Relaxed crystal structures

MgPd3B (R-3c), relaxed in r2SCAN:
{"group": "R-3c", "cell": {"a": 6.001, "c": 13.677}, "sites": [["Mg", "6a", 0, 0, 0.25], ["Pd", "18e", 0.4501, 0, 0.25], ["B", "6b", 0, 0, 0]]}

MgPd3B (I4/mcm), relaxed in r2SCAN:
{"group": "I4/mcm", "cell": {"a": 5.736, "c": 8.603}, "sites": [["Mg", "4b", 0, 0.5, 0.25], ["B", "4c", 0, 0, 0], ["Pd", "4a", 0, 0, 0.25], ["Pd", "8h", 0.1966, 0.6966, 0]]}

CaPd3B (R3m), relaxed in r2SCAN:
{"group": "R3m", "cell": {"a": 6.236, "c": 6.931}, "sites": [["Ca", "3a", 0, 0, 0], ["B", "3a", 0, 0, 0.5506], ["Pd", "9b", 0.4894, 0.5106, 0.0139]]}

BaPd2As2 (I4/mmm), relaxed in LDA:
{"group": "I4/mmm", "cell": {"a": 4.409, "c": 10.289}, "sites": [["Ba", "2a", 0, 0, 0], ["Pd", "4d", 0, 0.5, 0.25], ["As", "4e", 0, 0, 0.3704]]}

MgPd3B (Pnma), relaxed in r2SCAN:
{"group": "Pnma", "cell": {"a": 5.639, "b": 8.658, "c": 5.738}, "sites": [["Mg", "4c", 0.0803, 0.25, 0.9473], ["B", "4b", 0, 0, 0.5], ["Pd", "4c", 0.5546, 0.25, 0.0599], ["Pd", "8d", 0.3171, 0.0127, 0.6814]]}

PdGa2 (Fm-3m), relaxed in LDA:
{"group": "Fm-3m", "cell": {"a": 5.84}, "sites": [["Pd", "4a", 0, 0, 0], ["Ga", "8c", 0.25, 0.25, 0.25]]}

PdAl2 (Fm-3m), relaxed in LDA:
{"group": "Fm-3m", "cell": {"a": 5.839}, "sites": [["Pd", "4a", 0, 0, 0], ["Al", "8c", 0.25, 0.25, 0.25]]}

MgPdAs (F-43m), relaxed in LDA:
{"group": "F-43m", "cell": {"a": 5.962}, "sites": [["Mg", "4a", 0, 0, 0], ["As", "4b", 0.5, 0.5, 0.5], ["Pd", "4c", 0.25, 0.25, 0.25]]}

Pd2Ga3Ge (P-4m2), relaxed in r2SCAN:
{"group": "P-4m2", "cell": {"a": 4.221, "c": 5.919}, "sites": [["Ge", "1a", 0, 0, 0], ["Ga", "1b", 0.5, 0.5, 0], ["Ga", "1c", 0.5, 0.5, 0.5], ["Ga", "1d", 0, 0, 0.5], ["Pd", "2g", 0, 0.5, 0.2512]]}

Na2Pd3B (P6/mmm), relaxed in LDA:
{"group": "P6/mmm", "cell": {"a": 5.503, "c": 7.568}, "sites": [["Na", "1a", 0, 0, 0], ["Na", "1b", 0, 0, 0.5], ["Na", "2c", "1/3", "2/3", 0], ["B", "2d", "1/3", "2/3", 0.5], ["Pd", "6i", 0.5, 0, 0.3172]]}

PdGa (Pnma), relaxed in r2SCAN:
{"group": "Pnma", "cell": {"a": 5.88, "b": 3.209, "c": 6.634}, "sites": [["Pd", "4c", 0.0096, 0.25, 0.1934], ["Ga", "4c", 0.1852, 0.25, 0.5567]]}
